Relaxed structures from a DFT study of CH3O adsorbed on Al-terminated Al3Ti(110)

They can include metastable forms and reference structures, such as a clean host or a free molecule. Learned potentials proposed many of the starting structures, and made any amorphous part.

A slab (Al66CH3OTi18), relaxed in rev-vdW-DF2 with the first 48 atoms held:
89
Lattice="10.842 0 0 -2.7105 12.9145 0 0 0 25" pbc="T T F"
Al 1.355 2.152 6
Al 4.066 2.152 6
Al 6.776 2.152 6
Al 9.487 2.152 6
Al -1.355 6.457 6
Al 1.355 6.457 6
Al 4.066 6.457 6
Al 6.776 6.457 6
Al -1.355 10.762 6
Al 1.355 10.762 6
Al 4.066 10.762 6
Al 6.776 10.762 6
Al 0 0 7.355
Ti 2.711 0 7.355
Al 5.421 0 7.355
Ti 8.132 0 7.355
Ti 0 4.305 7.355
Al 2.71 4.305 7.355
Ti 5.421 4.305 7.355
Al 8.132 4.305 7.355
Al 0 8.61 7.355
Ti 2.711 8.61 7.355
Al 5.421 8.61 7.355
Ti 8.131 8.61 7.355
Al 1.355 2.152 8.71
Al 4.066 2.152 8.71
Al 6.776 2.152 8.71
Al 9.487 2.152 8.71
Al -1.355 6.457 8.71
Al 1.355 6.457 8.71
Al 4.066 6.457 8.71
Al 6.776 6.457 8.71
Al -1.355 10.762 8.71
Al 1.355 10.762 8.71
Al 4.066 10.762 8.71
Al 6.776 10.762 8.71
Ti 0 0 10.066
Al 2.711 0 10.066
Ti 5.421 0 10.066
Al 8.132 0 10.066
Al 0 4.305 10.066
Ti 2.71 4.305 10.066
Al 5.421 4.305 10.066
Ti 8.132 4.305 10.066
Ti 0 8.61 10.066
Al 2.711 8.61 10.066
Ti 5.421 8.61 10.066
Al 8.131 8.61 10.066
Al 1.372 2.15 11.416
Al 4.049 2.151 11.417
Al 6.766 2.153 11.422
Al 9.497 2.152 11.422
Al -1.354 6.463 11.405
Al 1.353 6.46 11.404
Al 4.068 6.46 11.403
Al 6.776 6.463 11.405
Al -1.352 10.764 11.407
Al 1.352 10.763 11.406
Al 4.064 10.764 11.41
Al 6.777 10.765 11.41
Ti -0.008 4.328 12.776
Ti 5.429 4.33 12.775
Ti 2.71 8.604 12.791
Ti 8.132 8.62 12.781
Ti 0.001 12.905 12.782
Ti 5.422 12.906 12.777
Al 2.711 4.32 12.885
Al 8.132 4.322 12.965
Al -0.001 8.617 12.957
Al 5.422 8.619 12.959
Al 2.718 12.912 12.962
Al 8.125 12.912 12.958
Al 1.225 2.228 14.043
Al 4.199 2.228 14.044
Al 6.814 2.147 14.077
Al 9.45 2.147 14.076
Al -1.358 6.47 14.057
Al 1.351 6.464 14.062
Al 4.071 6.464 14.06
Al 6.779 6.469 14.057
Al -1.36 10.755 14.058
Al 1.363 10.756 14.058
Al 4.067 10.761 14.068
Al 6.773 10.761 14.068
O 2.711 1.646 15.053
C 2.712 1.094 16.396
H 1.82 0.464 16.519
H 3.613 0.478 16.523
H 2.704 1.915 17.127

A slab (Al66CH3OTi18), relaxed in rev-vdW-DF2 with the first 48 atoms held:
89
Lattice="10.842 0 0 -2.7105 12.9145 0 0 0 25" pbc="T T F"
Al 1.355 2.152 6
Al 4.066 2.152 6
Al 6.776 2.152 6
Al 9.487 2.152 6
Al -1.355 6.457 6
Al 1.355 6.457 6
Al 4.066 6.457 6
Al 6.776 6.457 6
Al -1.355 10.762 6
Al 1.355 10.762 6
Al 4.066 10.762 6
Al 6.776 10.762 6
Al 0 0 7.355
Ti 2.711 0 7.355
Al 5.421 0 7.355
Ti 8.132 0 7.355
Ti 0 4.305 7.355
Al 2.71 4.305 7.355
Ti 5.421 4.305 7.355
Al 8.132 4.305 7.355
Al 0 8.61 7.355
Ti 2.711 8.61 7.355
Al 5.421 8.61 7.355
Ti 8.131 8.61 7.355
Al 1.355 2.152 8.71
Al 4.066 2.152 8.71
Al 6.776 2.152 8.71
Al 9.487 2.152 8.71
Al -1.355 6.457 8.71
Al 1.355 6.457 8.71
Al 4.066 6.457 8.71
Al 6.776 6.457 8.71
Al -1.355 10.762 8.71
Al 1.355 10.762 8.71
Al 4.066 10.762 8.71
Al 6.776 10.762 8.71
Ti 0 0 10.066
Al 2.711 0 10.066
Ti 5.421 0 10.066
Al 8.132 0 10.066
Al 0 4.305 10.066
Ti 2.71 4.305 10.066
Al 5.421 4.305 10.066
Ti 8.132 4.305 10.066
Ti 0 8.61 10.066
Al 2.711 8.61 10.066
Ti 5.421 8.61 10.066
Al 8.131 8.61 10.066
Al 1.367 2.164 11.42
Al 4.054 2.163 11.42
Al 6.769 2.154 11.418
Al 9.493 2.154 11.419
Al -1.355 6.458 11.407
Al 1.351 6.46 11.405
Al 4.069 6.461 11.404
Al 6.776 6.458 11.407
Al -1.355 10.761 11.405
Al 1.355 10.761 11.405
Al 4.068 10.759 11.412
Al 6.772 10.761 11.411
Ti -0.001 12.882 12.73
Ti 8.131 -0.001 12.785
Ti -0.009 4.316 12.77
Ti 5.428 4.317 12.769
Ti 2.71 8.594 12.793
Ti 8.129 8.61 12.784
Al 2.71 4.338 12.852
Al 8.13 4.313 12.962
Al -0.003 8.608 12.962
Al 5.421 8.615 12.964
Al -2.704 12.908 12.989
Al 2.701 12.908 12.99
Al 1.311 2.186 14.1
Al 4.107 2.185 14.102
Al 6.786 2.166 14.074
Al 9.474 2.166 14.074
Al 1.347 6.446 14.063
Al 4.072 6.448 14.061
Al 6.775 6.459 14.059
Al 9.482 6.457 14.059
Al -1.354 10.759 14.06
Al 1.352 10.758 14.06
Al 4.066 10.76 14.068
Al 6.771 10.761 14.066
O 2.708 2.259 15.383
H 2.716 4.163 16.273
C 2.708 3.099 16.564
H 1.806 2.883 17.152
H 3.602 2.872 17.16

A slab (Al66CH3OTi18), relaxed in rev-vdW-DF2 with the first 48 atoms held:
89
Lattice="10.842 0 0 -2.7105 12.9145 0 0 0 25" pbc="T T F"
Al 1.355 2.152 6
Al 4.066 2.152 6
Al 6.776 2.152 6
Al 9.487 2.152 6
Al -1.355 6.457 6
Al 1.355 6.457 6
Al 4.066 6.457 6
Al 6.776 6.457 6
Al -1.355 10.762 6
Al 1.355 10.762 6
Al 4.066 10.762 6
Al 6.776 10.762 6
Al 0 0 7.355
Ti 2.711 0 7.355
Al 5.421 0 7.355
Ti 8.132 0 7.355
Ti 0 4.305 7.355
Al 2.71 4.305 7.355
Ti 5.421 4.305 7.355
Al 8.132 4.305 7.355
Al 0 8.61 7.355
Ti 2.711 8.61 7.355
Al 5.421 8.61 7.355
Ti 8.131 8.61 7.355
Al 1.355 2.152 8.71
Al 4.066 2.152 8.71
Al 6.776 2.152 8.71
Al 9.487 2.152 8.71
Al -1.355 6.457 8.71
Al 1.355 6.457 8.71
Al 4.066 6.457 8.71
Al 6.776 6.457 8.71
Al -1.355 10.762 8.71
Al 1.355 10.762 8.71
Al 4.066 10.762 8.71
Al 6.776 10.762 8.71
Ti 0 0 10.066
Al 2.711 0 10.066
Ti 5.421 0 10.066
Al 8.132 0 10.066
Al 0 4.305 10.066
Ti 2.71 4.305 10.066
Al 5.421 4.305 10.066
Ti 8.132 4.305 10.066
Ti 0 8.61 10.066
Al 2.711 8.61 10.066
Ti 5.421 8.61 10.066
Al 8.131 8.61 10.066
Al 1.357 2.155 11.404
Al 4.065 2.159 11.405
Al 6.777 2.158 11.405
Al 9.484 2.155 11.404
Al 1.354 6.459 11.41
Al 4.067 6.46 11.41
Al 6.779 6.459 11.407
Al 9.484 6.458 11.406
Al -1.372 10.76 11.417
Al 1.345 10.762 11.422
Al 4.077 10.762 11.422
Al 6.793 10.76 11.416
Ti 2.719 0.025 12.775
Ti 8.123 0.023 12.775
Ti -0.001 4.299 12.791
Ti 5.421 4.315 12.781
Ti 2.711 8.601 12.777
Ti 8.132 8.598 12.78
Al 0 0.015 12.883
Al 5.421 0.018 12.964
Al 2.711 4.314 12.959
Al 8.131 4.312 12.957
Al 0.007 8.608 12.963
Al 5.414 8.607 12.959
Al -1.226 10.838 14.045
Al 6.647 10.838 14.044
Al 1.36 2.158 14.061
Al 4.068 2.164 14.057
Al 6.773 2.165 14.057
Al 9.482 2.159 14.062
Al -1.348 6.451 14.058
Al 1.357 6.457 14.068
Al 4.062 6.456 14.068
Al 6.771 6.451 14.059
Al 1.392 10.758 14.078
Al 4.029 10.758 14.077
O 8.131 10.266 15.062
C 8.13 9.716 16.405
H -1.815 9.093 16.532
H 7.234 9.094 16.531
H 8.13 10.539 17.135

A slab (Al66CH3OTi18), relaxed in rev-vdW-DF2 with the first 48 atoms held:
89
Lattice="10.842 0 0 -2.7105 12.9145 0 0 0 25" pbc="T T F"
Al 1.355 2.152 6
Al 4.066 2.152 6
Al 6.776 2.152 6
Al 9.487 2.152 6
Al -1.355 6.457 6
Al 1.355 6.457 6
Al 4.066 6.457 6
Al 6.776 6.457 6
Al -1.355 10.762 6
Al 1.355 10.762 6
Al 4.066 10.762 6
Al 6.776 10.762 6
Al 0 0 7.355
Ti 2.711 0 7.355
Al 5.421 0 7.355
Ti 8.132 0 7.355
Ti 0 4.305 7.355
Al 2.71 4.305 7.355
Ti 5.421 4.305 7.355
Al 8.132 4.305 7.355
Al 0 8.61 7.355
Ti 2.711 8.61 7.355
Al 5.421 8.61 7.355
Ti 8.131 8.61 7.355
Al 1.355 2.152 8.71
Al 4.066 2.152 8.71
Al 6.776 2.152 8.71
Al 9.487 2.152 8.71
Al -1.355 6.457 8.71
Al 1.355 6.457 8.71
Al 4.066 6.457 8.71
Al 6.776 6.457 8.71
Al -1.355 10.762 8.71
Al 1.355 10.762 8.71
Al 4.066 10.762 8.71
Al 6.776 10.762 8.71
Ti 0 0 10.066
Al 2.711 0 10.066
Ti 5.421 0 10.066
Al 8.132 0 10.066
Al 0 4.305 10.066
Ti 2.71 4.305 10.066
Al 5.421 4.305 10.066
Ti 8.132 4.305 10.066
Ti 0 8.61 10.066
Al 2.711 8.61 10.066
Ti 5.421 8.61 10.066
Al 8.131 8.61 10.066
Al 1.368 2.163 11.42
Al 4.054 2.163 11.42
Al 6.77 2.153 11.418
Al 9.493 2.154 11.419
Al -1.355 6.457 11.407
Al 1.351 6.46 11.405
Al 4.07 6.46 11.404
Al 6.776 6.457 11.407
Al -1.355 10.761 11.405
Al 1.355 10.76 11.405
Al 4.068 10.759 11.412
Al 6.773 10.76 11.411
Ti 0 12.881 12.729
Ti 8.132 -0.001 12.785
Ti -0.008 4.316 12.77
Ti 5.429 4.316 12.77
Ti 2.711 8.594 12.793
Ti 8.13 8.61 12.783
Al 2.711 4.336 12.853
Al 8.131 4.312 12.962
Al -0.002 8.608 12.963
Al 5.422 8.614 12.963
Al -2.702 12.907 12.988
Al 2.703 12.907 12.989
Al 1.313 2.183 14.101
Al 4.109 2.182 14.102
Al 6.789 2.165 14.074
Al 9.476 2.166 14.073
Al 1.349 6.445 14.063
Al 4.074 6.448 14.061
Al 6.777 6.458 14.059
Al 9.484 6.456 14.059
Al -1.352 10.758 14.06
Al 1.354 10.757 14.06
Al 4.068 10.759 14.068
Al 6.773 10.761 14.066
O 2.711 2.261 15.382
H 2.768 4.165 16.271
C 2.712 3.103 16.562
H 1.788 2.923 17.128
H 3.581 2.843 17.181

A slab (Al66CH3OTi18), relaxed in rev-vdW-DF2 with the first 48 atoms held:
89
Lattice="10.842 0 0 -2.7105 12.9145 0 0 0 25" pbc="T T F"
Al 1.355 2.152 6
Al 4.066 2.152 6
Al 6.776 2.152 6
Al 9.487 2.152 6
Al -1.355 6.457 6
Al 1.355 6.457 6
Al 4.066 6.457 6
Al 6.776 6.457 6
Al -1.355 10.762 6
Al 1.355 10.762 6
Al 4.066 10.762 6
Al 6.776 10.762 6
Al 0 0 7.355
Ti 2.711 0 7.355
Al 5.421 0 7.355
Ti 8.132 0 7.355
Ti 0 4.305 7.355
Al 2.71 4.305 7.355
Ti 5.421 4.305 7.355
Al 8.132 4.305 7.355
Al 0 8.61 7.355
Ti 2.711 8.61 7.355
Al 5.421 8.61 7.355
Ti 8.131 8.61 7.355
Al 1.355 2.152 8.71
Al 4.066 2.152 8.71
Al 6.776 2.152 8.71
Al 9.487 2.152 8.71
Al -1.355 6.457 8.71
Al 1.355 6.457 8.71
Al 4.066 6.457 8.71
Al 6.776 6.457 8.71
Al -1.355 10.762 8.71
Al 1.355 10.762 8.71
Al 4.066 10.762 8.71
Al 6.776 10.762 8.71
Ti 0 0 10.066
Al 2.711 0 10.066
Ti 5.421 0 10.066
Al 8.132 0 10.066
Al 0 4.305 10.066
Ti 2.71 4.305 10.066
Al 5.421 4.305 10.066
Ti 8.132 4.305 10.066
Ti 0 8.61 10.066
Al 2.711 8.61 10.066
Ti 5.421 8.61 10.066
Al 8.131 8.61 10.066
Al 4.068 2.15 11.412
Al 1.355 2.15 11.405
Al 6.773 2.15 11.411
Al 9.487 2.151 11.405
Al -1.343 6.468 11.42
Al 1.344 6.468 11.42
Al 4.059 6.458 11.418
Al 6.782 6.459 11.419
Al -1.359 10.765 11.405
Al 1.359 10.765 11.404
Al 4.066 10.762 11.407
Al 6.777 10.763 11.407
Ti 0 4.272 12.729
Ti 8.13 0 12.783
Ti 5.421 4.304 12.785
Ti 2.719 8.622 12.769
Ti 8.123 8.621 12.77
Ti 0.001 12.899 12.793
Al 0 8.641 12.853
Al 5.422 0.005 12.963
Al 2.703 4.298 12.989
Al 8.139 4.297 12.989
Al 5.421 8.617 12.962
Al 8.13 12.913 12.963
Al 1.354 2.148 14.06
Al 9.49 2.148 14.06
Al 4.068 2.15 14.068
Al 6.773 2.151 14.066
Al 1.398 6.487 14.102
Al 4.077 6.47 14.074
Al 6.765 6.471 14.073
Al 9.444 6.489 14.1
Al -1.362 10.75 14.063
Al 1.363 10.752 14.061
Al 4.066 10.763 14.059
Al 6.773 10.761 14.059
O -0.001 6.567 15.382
H 0.03 8.47 16.273
C -0.001 7.407 16.563
H -0.914 7.208 17.14
H 0.881 7.164 17.17
